Relaxed structures from a DFT study of Al on Re's site paired with one Re vacancy in Re2Al (I4/mmm)

They can include metastable forms and reference structures, such as a clean host or a free molecule. Learned potentials proposed many of the starting structures, and made any amorphous part.

A periodic cell (Al33Re62), relaxed in r2SCAN:
95
Lattice="0 -11.9363 0 -11.9363 0 0 -5.9681 -5.9681 -9.5668" pbc="T T T"
Al -8.984 -17.887 -9.564
Al -14.914 -14.914 -9.561
Al -11.945 -14.911 -9.556
Al -8.959 -14.9 -9.556
Al -5.969 -14.913 -9.562
Al -14.91 -11.946 -9.556
Al -17.887 -8.985 -9.564
Al -14.9 -8.959 -9.556
Al -9.006 -9.007 -9.559
Al -14.913 -5.969 -9.562
Re -16.425 -16.426 -7.96
Re -13.413 -16.43 -7.958
Re -7.457 -16.417 -7.961
Re -16.429 -13.413 -7.958
Re -13.411 -13.412 -7.955
Re -7.463 -10.438 -7.958
Re -16.417 -7.458 -7.961
Re -10.438 -7.463 -7.958
Re -7.461 -7.461 -7.978
Re -10.456 -16.411 -7.94
Re -10.453 -13.422 -7.94
Re -7.457 -13.42 -7.944
Re -16.411 -10.456 -7.94
Re -13.422 -10.453 -7.94
Re -10.449 -10.449 -7.935
Re -13.419 -7.457 -7.944
Re -14.921 -14.921 -6.493
Re -11.951 -14.92 -6.38
Re -8.952 -14.922 -6.414
Re -5.959 -14.921 -6.391
Re -14.92 -11.951 -6.38
Re -11.948 -11.948 -6.377
Re -8.953 -11.932 -6.396
Re -5.964 -11.944 -6.387
Re -14.921 -8.952 -6.414
Re -11.931 -8.953 -6.396
Re -8.951 -8.952 -6.404
Re -5.971 -8.949 -6.41
Re -14.921 -5.959 -6.391
Re -11.943 -5.964 -6.387
Re -8.949 -5.971 -6.41
Re -5.963 -5.964 -6.401
Al -10.437 -13.421 -4.788
Al -7.472 -13.427 -4.787
Al -10.456 -10.456 -4.769
Al -13.421 -10.437 -4.788
Al -7.466 -10.432 -4.792
Al -4.485 -10.435 -4.797
Al -13.427 -7.473 -4.787
Al -10.432 -7.467 -4.792
Al -7.465 -7.466 -4.791
Al -4.484 -7.466 -4.801
Al -10.434 -4.485 -4.797
Al -7.465 -4.484 -4.801
Al -13.464 -13.465 -4.734
Al -4.409 -13.49 -4.724
Al -13.489 -4.409 -4.724
Al -4.428 -4.428 -4.744
Re -8.953 -11.924 -3.161
Re -5.979 -11.92 -3.181
Re -11.924 -8.953 -3.161
Re -8.957 -8.957 -3.163
Re -5.971 -8.951 -3.173
Re -3 -8.944 -3.17
Re -11.92 -5.979 -3.181
Re -8.951 -5.971 -3.173
Re -5.972 -5.972 -3.198
Re -8.944 -3.001 -3.17
Re -11.962 -11.962 -3.118
Re -3.024 -11.877 -3.132
Re -2.994 -6.006 -3.144
Re -11.877 -3.025 -3.132
Re -6.005 -2.994 -3.144
Al -1.645 -1.645 -1.785
Re -4.45 -4.45 -1.702
Re -1.497 -4.448 -1.727
Re -4.447 -1.497 -1.727
Re -10.442 -10.443 -1.592
Re -7.455 -10.445 -1.609
Re -4.495 -10.417 -1.601
Re -1.496 -10.407 -1.633
Re -10.445 -7.455 -1.609
Re -7.452 -7.453 -1.618
Re -4.491 -7.459 -1.617
Re -1.488 -7.462 -1.631
Re -10.417 -4.495 -1.601
Re -7.459 -4.491 -1.617
Re -10.407 -1.496 -1.633
Re -7.462 -1.488 -1.631
Al -11.939 -11.94 -0.024
Al -2.99 -5.96 -0.006
Al -5.942 -5.943 -0.018
Al -0.025 -5.947 -0.02
Al -5.96 -2.991 -0.006
Al -5.947 -0.025 -0.02

A periodic cell (Al33Re62), relaxed in r2SCAN:
95
Lattice="0 -11.9363 0 -11.9363 0 0 -5.9681 -5.9681 -9.5668" pbc="T T T"
Al -17.9 -14.91 -9.565
Al -14.917 -14.91 -9.557
Al -11.942 -14.915 -9.563
Al -17.9 -11.947 -9.565
Al -14.917 -11.947 -9.557
Al -11.942 -11.942 -9.563
Al -9.011 -17.852 -9.548
Al -9.011 -9.004 -9.548
Re -7.443 -7.46 -8.052
Re -16.406 -16.418 -7.957
Re -13.437 -16.419 -7.955
Re -7.45 -16.424 -7.986
Re -10.447 -13.428 -7.951
Re -7.46 -13.428 -7.954
Re -16.406 -10.438 -7.956
Re -13.437 -10.437 -7.955
Re -7.45 -10.432 -7.986
Re -13.44 -7.46 -7.963
Re -10.445 -7.46 -7.962
Re -10.453 -16.404 -7.945
Re -16.409 -13.428 -7.936
Re -13.429 -13.428 -7.946
Re -10.454 -10.452 -7.944
Re -16.419 -7.46 -7.872
Re -14.915 -14.923 -6.4
Re -11.938 -14.914 -6.403
Re -8.95 -14.922 -6.416
Re -5.974 -14.93 -6.412
Re -14.915 -11.933 -6.4
Re -11.938 -11.943 -6.403
Re -8.95 -11.934 -6.416
Re -5.974 -11.927 -6.412
Re -14.907 -8.964 -6.388
Re -11.939 -8.951 -6.406
Re -5.992 -8.96 -6.404
Re -8.94 -8.947 -6.423
Re -14.907 -5.956 -6.388
Re -11.939 -5.968 -6.406
Re -8.94 -5.973 -6.423
Re -5.992 -5.96 -6.404
Al -10.429 -13.428 -4.779
Al -7.468 -13.428 -4.787
Al -4.482 -13.428 -4.788
Al -13.395 -10.475 -4.759
Al -7.489 -10.457 -4.779
Al -10.442 -10.45 -4.791
Al -4.478 -10.438 -4.788
Al -13.431 -7.46 -4.783
Al -10.429 -7.46 -4.796
Al -7.462 -7.46 -4.795
Al -4.487 -7.46 -4.79
Al -10.442 -4.47 -4.791
Al -7.489 -4.463 -4.779
Al -4.478 -4.482 -4.788
Al -13.395 -4.445 -4.759
Al -13.426 -13.428 -4.746
Re -5.976 -11.911 -3.167
Re -3.008 -11.912 -3.168
Re -5.979 -8.959 -3.17
Re -2.986 -8.951 -3.167
Re -11.928 -8.943 -3.165
Re -8.944 -8.947 -3.169
Re -11.928 -5.977 -3.165
Re -8.944 -5.972 -3.169
Re -5.979 -5.961 -3.17
Re -2.986 -5.968 -3.167
Re -5.977 -3.009 -3.167
Re -3.009 -3.009 -3.168
Re -11.873 -11.975 -3.101
Re -8.98 -11.957 -3.118
Re -8.98 -2.963 -3.118
Re -11.873 -2.945 -3.101
Re -7.441 -1.492 -1.665
Re -4.483 -1.492 -1.659
Re -10.438 -10.411 -1.628
Re -7.468 -10.439 -1.593
Re -4.489 -10.431 -1.607
Re -1.478 -10.44 -1.632
Re -10.438 -7.46 -1.614
Re -7.462 -7.46 -1.615
Re -4.482 -7.46 -1.62
Re -1.489 -7.46 -1.625
Re -10.438 -4.509 -1.628
Re -7.467 -4.48 -1.593
Re -4.489 -4.489 -1.607
Re -1.479 -4.48 -1.632
Al -1.548 -1.492 -1.646
Al -11.839 -11.957 -0.036
Al -5.973 -11.934 -0.002
Al -2.987 -8.944 -0.005
Al -2.987 -5.976 -0.005
Al -11.84 -2.963 -0.036
Al -5.973 -2.986 -0.002
Al -8.998 -2.931 -0.045
Al -8.998 -0.052 -0.045

A periodic cell (Al33Re62), relaxed in r2SCAN:
95
Lattice="0 -11.9363 0 -11.9363 0 0 -5.9681 -5.9681 -9.5668" pbc="T T T"
Al -11.944 -17.897 -9.56
Al -9.021 -17.846 -9.552
Al -11.938 -14.912 -9.554
Al -8.964 -14.908 -9.562
Al -17.897 -11.944 -9.56
Al -14.912 -11.939 -9.554
Al -11.942 -11.943 -9.555
Al -8.963 -11.947 -9.562
Al -17.846 -9.021 -9.552
Al -14.908 -8.965 -9.562
Al -11.947 -8.963 -9.562
Al -9.012 -9.012 -9.56
Re -7.449 -7.45 -8.089
Re -13.439 -16.405 -7.957
Re -7.443 -16.416 -8.002
Re -16.404 -13.44 -7.957
Re -7.454 -13.435 -7.958
Re -7.463 -10.445 -7.976
Re -13.435 -7.455 -7.958
Re -10.445 -7.463 -7.976
Re -16.416 -7.443 -8.002
Re -16.402 -16.402 -7.868
Re -10.454 -16.401 -7.932
Re -13.436 -13.436 -7.948
Re -10.449 -13.428 -7.936
Re -16.4 -10.455 -7.932
Re -10.454 -10.455 -7.94
Re -13.427 -10.45 -7.936
Re -14.902 -14.903 -6.374
Re -11.948 -14.915 -6.387
Re -8.941 -14.925 -6.411
Re -5.983 -14.914 -6.398
Re -14.914 -11.948 -6.387
Re -11.938 -11.938 -6.384
Re -8.95 -11.929 -6.404
Re -5.972 -11.938 -6.41
Re -11.929 -8.951 -6.404
Re -14.924 -8.941 -6.411
Re -8.942 -8.943 -6.432
Re -5.981 -8.932 -6.437
Re -14.914 -5.983 -6.398
Re -11.938 -5.973 -6.41
Re -8.932 -5.981 -6.437
Re -5.993 -5.993 -6.425
Al -10.441 -13.424 -4.779
Al -7.479 -13.409 -4.771
Al -4.481 -13.435 -4.787
Al -13.424 -10.442 -4.779
Al -10.431 -10.432 -4.755
Al -7.463 -10.425 -4.802
Al -4.484 -10.436 -4.792
Al -13.408 -7.48 -4.772
Al -10.425 -7.464 -4.802
Al -7.484 -7.484 -4.782
Al -4.495 -7.453 -4.808
Al -13.435 -4.482 -4.787
Al -10.436 -4.485 -4.792
Al -7.452 -4.496 -4.808
Al -4.482 -4.482 -4.787
Al -13.403 -13.404 -4.707
Re -5.972 -11.933 -3.171
Re -3.007 -11.922 -3.151
Re -5.966 -8.937 -3.174
Re -3.008 -8.928 -3.174
Re -11.933 -5.973 -3.171
Re -8.937 -5.966 -3.174
Re -5.979 -5.979 -3.175
Re -2.993 -5.986 -3.169
Re -11.922 -3.008 -3.151
Re -8.927 -3.009 -3.174
Re -5.985 -2.993 -3.169
Re -11.878 -11.879 -3.056
Re -8.963 -11.902 -3.114
Re -11.902 -8.964 -3.114
Re -8.972 -8.972 -3.115
Re -2.997 -2.998 -3.146
Re -7.429 -10.436 -1.652
Re -1.519 -10.419 -1.691
Re -10.436 -7.43 -1.652
Re -10.419 -1.52 -1.691
Re -4.493 -10.428 -1.609
Re -7.459 -7.459 -1.592
Re -4.485 -7.46 -1.606
Re -1.493 -7.457 -1.605
Re -10.428 -4.493 -1.609
Re -7.46 -4.485 -1.606
Re -4.495 -4.495 -1.608
Re -1.495 -4.503 -1.646
Re -7.457 -1.493 -1.605
Re -4.502 -1.495 -1.646
Al -1.49 -1.49 -1.61
Al -11.801 -11.801 -0.091
Al -8.977 -11.883 -0.042
Al -11.882 -8.978 -0.042
Al -9.002 -9.002 -0.05

A periodic cell (Al33Re62), relaxed in r2SCAN:
95
Lattice="0 -11.9363 0 -11.9363 0 0 -5.9681 -5.9681 -9.5668" pbc="T T T"
Al -14.907 -14.901 -9.562
Al -14.916 -11.947 -9.564
Al -9.008 -9.016 -9.548
Al -16.532 -7.581 -8.084
Re -13.416 -16.4 -7.964
Re -7.473 -16.393 -7.995
Re -7.465 -13.43 -7.958
Re -13.408 -10.458 -7.962
Re -7.455 -10.439 -8.004
Re -10.443 -7.463 -7.967
Re -7.464 -7.469 -8.024
Re -16.407 -16.384 -7.911
Re -10.449 -16.402 -7.949
Re -16.411 -13.428 -7.935
Re -13.421 -13.428 -7.949
Re -10.448 -13.428 -7.94
Re -16.418 -10.454 -7.926
Re -10.457 -10.458 -7.947
Re -13.406 -7.464 -7.921
Re -5.98 -5.972 -6.451
Re -14.901 -14.911 -6.395
Re -11.94 -14.92 -6.395
Re -8.947 -14.924 -6.399
Re -5.987 -14.916 -6.402
Re -14.909 -11.938 -6.407
Re -11.94 -11.94 -6.383
Re -8.944 -11.927 -6.415
Re -5.985 -11.933 -6.416
Re -14.92 -8.959 -6.428
Re -11.926 -8.963 -6.398
Re -8.945 -8.961 -6.431
Re -6.007 -8.976 -6.43
Re -14.931 -5.98 -6.444
Re -11.928 -5.961 -6.406
Re -8.94 -5.971 -6.437
Al -10.439 -13.427 -4.778
Al -7.481 -13.423 -4.769
Al -4.472 -13.422 -4.791
Al -10.438 -10.463 -4.771
Al -13.433 -10.448 -4.783
Al -7.469 -10.438 -4.79
Al -4.473 -10.449 -4.784
Al -13.432 -7.454 -4.78
Al -10.422 -7.455 -4.802
Al -7.464 -7.459 -4.792
Al -4.495 -7.465 -4.841
Al -13.431 -4.48 -4.787
Al -10.435 -4.47 -4.781
Al -7.466 -4.495 -4.8
Al -4.471 -4.48 -4.788
Al -13.409 -13.432 -4.73
Re -5.976 -11.929 -3.165
Re -8.957 -8.955 -3.171
Re -5.964 -8.952 -3.176
Re -11.917 -8.947 -3.169
Re -3.003 -8.943 -3.176
Re -11.919 -5.965 -3.155
Re -8.96 -5.958 -3.156
Re -5.964 -5.972 -3.187
Re -2.996 -5.97 -3.165
Re -5.978 -2.995 -3.173
Re -11.923 -11.94 -3.119
Re -8.963 -11.938 -3.134
Re -2.973 -11.948 -3.127
Re -11.897 -3.008 -3.14
Re -8.958 -2.993 -3.14
Re -2.984 -2.991 -3.143
Re -1.497 -10.416 -1.661
Re -4.498 -1.496 -1.65
Re -10.431 -10.424 -1.576
Re -7.455 -10.433 -1.622
Re -4.488 -10.432 -1.607
Re -10.439 -7.461 -1.613
Re -7.455 -7.46 -1.631
Re -4.483 -7.46 -1.622
Re -1.493 -7.46 -1.636
Re -10.449 -4.471 -1.567
Re -7.447 -4.49 -1.624
Re -4.495 -4.49 -1.61
Re -1.486 -4.486 -1.645
Re -7.461 -1.495 -1.604
Al -1.372 -1.612 -1.488
Re -10.439 -1.5 -1.548
Al -8.908 -11.899 -0.001
Al -5.968 -11.929 -0.002
Al -3.028 -11.9 -0.003
Al -11.935 -11.822 -0.002
Al -11.936 -8.921 -0.002
Al -5.968 -8.94 -0.002
Al -2.997 -8.933 -0.009
Al -11.936 -5.962 -0.002
Al -5.968 -5.982 -0.002
Al -2.988 -5.979 -0.007
Al -8.896 -3.048 -0.023
Al -5.968 -2.994 -0.002

A periodic cell (Al33Re62), relaxed in r2SCAN:
95
Lattice="0 -11.9363 0 -11.9363 0 0 -5.9681 -5.9681 -9.5668" pbc="T T T"
Al -14.875 -14.876 -9.563
Al -11.931 -14.908 -9.561
Al -14.907 -11.931 -9.561
Al -11.936 -11.936 -9.554
Al -8.965 -11.941 -9.561
Al -5.968 -11.936 -9.564
Al -11.941 -8.965 -9.561
Al -8.997 -8.997 -9.563
Al -11.936 -5.968 -9.564
Al -9.014 -17.837 -9.541
Al -6.035 -14.858 -9.541
Al -17.837 -9.015 -9.541
Al -14.858 -6.035 -9.541
Re -16.413 -16.413 -8.068
Re -7.459 -7.46 -8.068
Re -13.427 -16.409 -7.968
Re -7.452 -16.421 -7.996
Re -16.408 -13.428 -7.968
Re -7.464 -10.445 -7.968
Re -16.42 -7.452 -7.996
Re -10.445 -7.464 -7.968
Re -10.458 -16.4 -7.936
Re -13.422 -13.422 -7.933
Re -10.446 -13.426 -7.931
Re -7.472 -13.414 -7.936
Re -16.4 -10.459 -7.936
Re -10.45 -10.45 -7.933
Re -13.425 -10.447 -7.931
Re -13.414 -7.473 -7.936
Re -5.968 -5.968 -6.498
Re -14.934 -14.934 -6.428
Re -11.947 -14.921 -6.391
Re -8.941 -14.931 -6.415
Re -5.958 -14.937 -6.441
Re -14.92 -11.948 -6.391
Re -11.936 -11.937 -6.39
Re -8.952 -11.925 -6.391
Re -5.968 -11.937 -6.406
Re -11.925 -8.952 -6.391
Re -14.93 -8.942 -6.415
Re -8.938 -8.939 -6.428
Re -5.977 -8.936 -6.441
Re -14.937 -5.959 -6.441
Re -11.936 -5.968 -6.406
Re -8.935 -5.978 -6.441
Al -4.475 -13.451 -4.798
Al -10.437 -13.435 -4.786
Al -7.456 -13.436 -4.787
Al -13.435 -10.438 -4.786
Al -7.461 -10.422 -4.798
Al -4.48 -10.437 -4.787
Al -13.435 -7.456 -4.786
Al -10.421 -7.461 -4.798
Al -7.461 -7.461 -4.798
Al -4.495 -7.441 -4.819
Al -13.451 -4.475 -4.798
Al -10.437 -4.481 -4.786
Al -7.44 -4.496 -4.819
Al -4.475 -4.476 -4.798
Al -13.439 -13.439 -4.75
Al -10.433 -10.434 -4.75
Re -11.936 -11.937 -3.172
Re -5.968 -11.936 -3.177
Re -5.965 -8.937 -3.175
Re -2.999 -8.938 -3.164
Re -11.936 -5.968 -3.177
Re -8.937 -5.965 -3.175
Re -5.968 -5.968 -3.181
Re -2.999 -5.971 -3.175
Re -8.937 -2.999 -3.164
Re -5.971 -2.999 -3.175
Re -8.941 -11.931 -3.141
Re -2.995 -11.942 -3.141
Re -8.956 -8.957 -3.126
Re -11.931 -8.942 -3.141
Re -11.941 -2.995 -3.141
Re -2.979 -2.98 -3.126
Re -1.503 -10.433 -1.679
Re -10.433 -1.503 -1.679
Re -7.436 -10.443 -1.641
Re -4.492 -10.433 -1.611
Re -4.482 -7.454 -1.609
Re -10.443 -7.437 -1.641
Re -7.447 -7.447 -1.601
Re -1.503 -7.444 -1.611
Re -10.433 -4.492 -1.611
Re -7.454 -4.482 -1.609
Re -4.489 -4.489 -1.601
Re -1.493 -4.499 -1.641
Re -7.444 -1.504 -1.611
Re -4.499 -1.493 -1.641
Al -10.558 -10.559 -1.467
Al -1.378 -1.378 -1.466
Al -2.993 -8.943 -0.001
Al -8.943 -2.993 -0.001

A periodic cell (Al33Re62), relaxed in r2SCAN:
95
Lattice="0 -11.9363 0 -11.9363 0 0 -5.9681 -5.9681 -9.5668" pbc="T T T"
Al -14.914 -17.889 -9.554
Al -17.89 -14.914 -9.554
Al -17.842 -9.01 -9.55
Al -9.022 -9.022 -9.559
Al -17.838 -17.838 -9.537
Al -9.01 -17.842 -9.55
Al -14.913 -14.912 -9.547
Al -11.955 -14.91 -9.547
Al -14.91 -11.955 -9.547
Re -7.462 -16.407 -7.965
Re -7.464 -13.425 -7.95
Re -7.467 -10.438 -7.983
Re -16.407 -7.462 -7.965
Re -13.426 -7.464 -7.951
Re -10.438 -7.467 -7.983
Re -7.46 -7.46 -8.049
Re -16.389 -16.389 -7.908
Re -13.436 -16.406 -7.913
Re -10.462 -16.396 -7.931
Re -16.406 -13.435 -7.914
Re -13.437 -13.436 -7.874
Re -10.454 -13.426 -7.929
Re -16.396 -10.461 -7.932
Re -13.426 -10.453 -7.929
Re -10.459 -10.459 -7.934
Re -11.947 -14.912 -6.375
Re -8.953 -14.919 -6.403
Re -5.979 -14.918 -6.387
Re -14.912 -11.947 -6.375
Re -11.947 -11.947 -6.383
Re -8.95 -11.93 -6.404
Re -5.99 -11.921 -6.414
Re -14.92 -8.952 -6.403
Re -11.931 -8.95 -6.404
Re -8.945 -8.944 -6.428
Re -5.98 -8.945 -6.428
Re -14.918 -5.979 -6.387
Re -11.921 -5.99 -6.414
Re -8.945 -5.979 -6.428
Re -5.986 -5.986 -6.431
Re -14.919 -14.918 -6.299
Al -10.468 -13.422 -4.777
Al -7.483 -13.42 -4.786
Al -4.537 -13.358 -4.817
Al -13.423 -10.467 -4.777
Al -10.449 -10.448 -4.783
Al -7.471 -10.423 -4.799
Al -4.478 -10.44 -4.788
Al -13.421 -7.483 -4.786
Al -10.423 -7.471 -4.799
Al -7.469 -7.469 -4.799
Al -4.492 -7.473 -4.8
Al -13.359 -4.537 -4.817
Al -10.441 -4.478 -4.788
Al -7.473 -4.492 -4.8
Al -4.525 -4.524 -4.804
Al -2.872 -2.872 -3.375
Re -8.947 -11.921 -3.168
Re -5.992 -11.919 -3.178
Re -8.953 -8.952 -3.167
Re -5.976 -8.952 -3.176
Re -11.922 -8.947 -3.168
Re -2.993 -8.946 -3.163
Re -11.919 -5.991 -3.178
Re -8.953 -5.976 -3.176
Re -5.98 -5.98 -3.197
Re -2.988 -6.002 -3.161
Re -8.946 -2.992 -3.163
Re -6.002 -2.987 -3.161
Re -11.946 -11.945 -3.147
Re -3.002 -11.942 -3.129
Re -11.943 -3.002 -3.129
Re -4.456 -4.456 -1.694
Re -1.481 -4.46 -1.688
Re -4.46 -1.481 -1.688
Re -10.438 -10.437 -1.604
Re -7.46 -10.438 -1.603
Re -4.491 -10.431 -1.619
Re -1.484 -10.42 -1.647
Re -10.439 -7.46 -1.603
Re -7.457 -7.457 -1.608
Re -4.492 -7.457 -1.62
Re -1.484 -7.462 -1.622
Re -10.431 -4.491 -1.619
Re -7.457 -4.492 -1.62
Re -10.42 -1.484 -1.647
Re -7.462 -1.484 -1.622
Al -1.476 -1.476 -1.556
Al -5.97 -11.932 -0.003
Al -2.995 -8.937 -0.002
Al -11.933 -5.97 -0.003
Al -5.965 -5.965 -0.002
Al -3 -5.969 -0.008
Al -8.937 -2.994 -0.002
Al -5.969 -3 -0.008

A periodic cell (Al33Re62), relaxed in r2SCAN:
95
Lattice="0 -11.9363 0 -11.9363 0 0 -5.9681 -5.9681 -9.5668" pbc="T T T"
Al -14.917 -14.918 -9.55
Al -5.963 -14.911 -9.559
Al -11.939 -11.949 -9.564
Al -11.948 -8.954 -9.557
Al -11.937 -5.971 -9.562
Re -13.43 -16.422 -7.972
Re -10.429 -16.421 -7.971
Re -7.472 -16.413 -7.978
Re -13.435 -13.415 -7.968
Re -10.427 -13.418 -7.968
Re -7.472 -13.427 -7.96
Re -13.427 -10.461 -7.964
Re -10.44 -10.458 -7.961
Re -7.464 -10.459 -7.974
Re -10.436 -7.453 -7.952
Re -16.407 -16.421 -7.91
Re -16.407 -13.425 -7.933
Re -16.421 -10.451 -7.941
Re -13.431 -7.457 -7.911
Re -7.456 -7.464 -7.907
Al -16.423 -7.454 -7.842
Re -11.93 -14.922 -6.49
Re -14.892 -14.918 -6.388
Re -8.959 -14.922 -6.389
Re -5.988 -14.916 -6.415
Re -14.897 -11.958 -6.389
Re -11.933 -11.946 -6.391
Re -8.957 -11.947 -6.395
Re -5.982 -11.944 -6.403
Re -14.916 -8.986 -6.396
Re -11.925 -8.966 -6.419
Re -8.963 -8.971 -6.408
Re -5.978 -8.982 -6.395
Re -14.883 -5.94 -6.369
Re -11.925 -5.944 -6.385
Re -8.975 -5.944 -6.384
Re -5.997 -5.947 -6.38
Al -7.457 -13.429 -4.785
Al -4.484 -13.423 -4.797
Al -4.464 -10.475 -4.768
Al -13.444 -10.434 -4.798
Al -10.434 -10.448 -4.794
Al -7.453 -10.435 -4.798
Al -13.427 -7.478 -4.784
Al -10.438 -7.467 -4.8
Al -7.468 -7.47 -4.789
Al -4.48 -7.467 -4.82
Al -7.455 -4.485 -4.795
Al -4.481 -4.474 -4.788
Al -13.39 -13.461 -4.749
Al -10.495 -13.485 -4.724
Al -13.365 -4.412 -4.718
Al -10.497 -4.415 -4.722
Re -11.894 -11.862 -3.173
Re -8.929 -11.916 -3.189
Re -5.974 -11.93 -3.162
Re -8.952 -8.954 -3.17
Re -5.965 -8.957 -3.171
Re -3.001 -8.957 -3.164
Re -11.916 -8.95 -3.173
Re -8.948 -5.976 -3.183
Re -5.972 -5.974 -3.169
Re -3.001 -5.983 -3.179
Re -5.983 -2.997 -3.166
Re -2.963 -11.967 -3.129
Re -11.927 -6.004 -3.13
Re -8.912 -2.994 -3.135
Re -3.042 -3.028 -3.141
Al -1.309 -1.651 -1.854
Re -10.488 -4.44 -1.703
Re -1.484 -4.422 -1.697
Re -10.494 -1.497 -1.724
Re -10.432 -10.432 -1.594
Re -7.46 -10.44 -1.613
Re -4.481 -10.446 -1.602
Re -1.488 -10.423 -1.641
Re -10.43 -7.47 -1.618
Re -7.467 -7.46 -1.613
Re -4.48 -7.459 -1.617
Re -1.498 -7.469 -1.641
Re -7.458 -4.492 -1.618
Re -4.5 -4.491 -1.606
Re -7.468 -1.484 -1.613
Re -4.511 -1.496 -1.633
Al -8.942 -11.922 -0.032
Al -2.986 -11.94 -0.028
Al -0.008 -11.925 -0.01
Al -2.986 -8.952 -0.011
Al -5.968 -8.948 0
Al -11.938 -5.994 -0.012
Al -8.971 -5.96 -0.024
Al -2.971 -5.96 -0.034
Al -8.939 -3.001 -0.01
Al -2.992 -2.987 -0.008
Re -11.91 -2.906 -0.024

A periodic cell (Al33Re62), relaxed in r2SCAN:
95
Lattice="0 -11.9363 0 -11.9363 0 0 -5.9681 -5.9681 -9.5668" pbc="T T T"
Al -11.937 -17.893 -9.559
Al -14.912 -14.918 -9.56
Al -14.872 -8.988 -9.563
Re -13.409 -16.399 -7.963
Re -10.437 -16.41 -7.967
Re -7.471 -16.414 -7.987
Re -13.417 -13.431 -7.964
Re -10.444 -13.432 -7.956
Re -7.471 -13.435 -7.955
Re -13.415 -10.464 -7.976
Re -7.477 -10.462 -7.993
Re -16.426 -10.449 -7.974
Re -10.432 -10.446 -7.988
Re -10.43 -7.457 -7.964
Re -16.42 -16.417 -7.931
Re -16.409 -13.431 -7.943
Re -13.413 -7.459 -7.912
Re -7.45 -7.466 -7.882
Al -16.438 -7.442 -7.896
Re -14.895 -14.915 -6.399
Re -11.931 -14.921 -6.387
Re -8.955 -14.924 -6.391
Re -5.982 -14.921 -6.41
Re -14.906 -11.946 -6.417
Re -11.931 -11.941 -6.401
Re -8.956 -11.932 -6.41
Re -5.981 -11.939 -6.416
Re -14.919 -8.984 -6.423
Re -11.916 -8.974 -6.418
Re -8.97 -8.983 -6.41
Re -5.975 -8.986 -6.407
Re -14.902 -5.947 -6.406
Re -11.919 -5.949 -6.39
Re -8.969 -5.949 -6.393
Re -5.987 -5.934 -6.383
Al -13.464 -13.38 -4.798
Al -10.432 -13.401 -4.778
Al -7.459 -13.426 -4.788
Al -4.475 -13.423 -4.794
Al -10.468 -10.482 -4.761
Al -4.457 -10.478 -4.78
Al -13.438 -10.443 -4.801
Al -7.458 -10.439 -4.804
Al -13.429 -7.479 -4.798
Al -10.437 -7.469 -4.8
Al -7.466 -7.471 -4.798
Al -4.479 -7.462 -4.838
Al -13.444 -4.482 -4.776
Al -10.449 -4.46 -4.754
Al -7.459 -4.479 -4.791
Al -4.45 -4.445 -4.765
Re -8.939 -11.93 -3.17
Re -5.978 -11.925 -3.173
Re -11.923 -8.959 -3.167
Re -8.959 -8.966 -3.179
Re -5.962 -8.957 -3.188
Re -3.005 -8.95 -3.184
Re -8.947 -5.979 -3.191
Re -5.961 -5.969 -3.181
Re -2.995 -5.987 -3.186
Re -5.979 -2.987 -3.158
Re -2.954 -11.967 -3.103
Re -11.969 -11.943 -3.085
Re -11.931 -6.001 -3.145
Re -8.931 -2.987 -3.138
Re -2.964 -2.964 -3.073
Al -12.098 -2.795 -2.951
Re -1.51 -10.404 -1.653
Re -10.455 -4.477 -1.656
Re -10.441 -10.444 -1.585
Re -7.456 -10.435 -1.625
Re -4.485 -10.437 -1.609
Re -10.43 -7.473 -1.627
Re -7.46 -7.465 -1.629
Re -4.481 -7.461 -1.629
Re -1.505 -7.468 -1.638
Re -7.455 -4.494 -1.629
Re -4.482 -4.486 -1.615
Re -1.505 -4.496 -1.611
Re -10.418 -1.474 -1.565
Re -7.466 -1.483 -1.601
Re -4.518 -1.478 -1.647
Al -0.128 -11.995 -0.1
Al -2.918 -2.898 -0.083
Al -2.974 -11.954 -0.047
Al -8.9 -11.882 -0.003
Al -5.964 -8.946 -0.007
Al -2.999 -8.943 -0.004
Al 0 -8.944 0.001
Al -11.934 -6.02 -0.004
Al -8.949 -5.985 -0.018
Al -5.965 -5.985 -0.008
Al -2.998 -5.992 -0.013
Al -5.969 -2.989 -0.002
Re -11.938 -2.911 -0.009
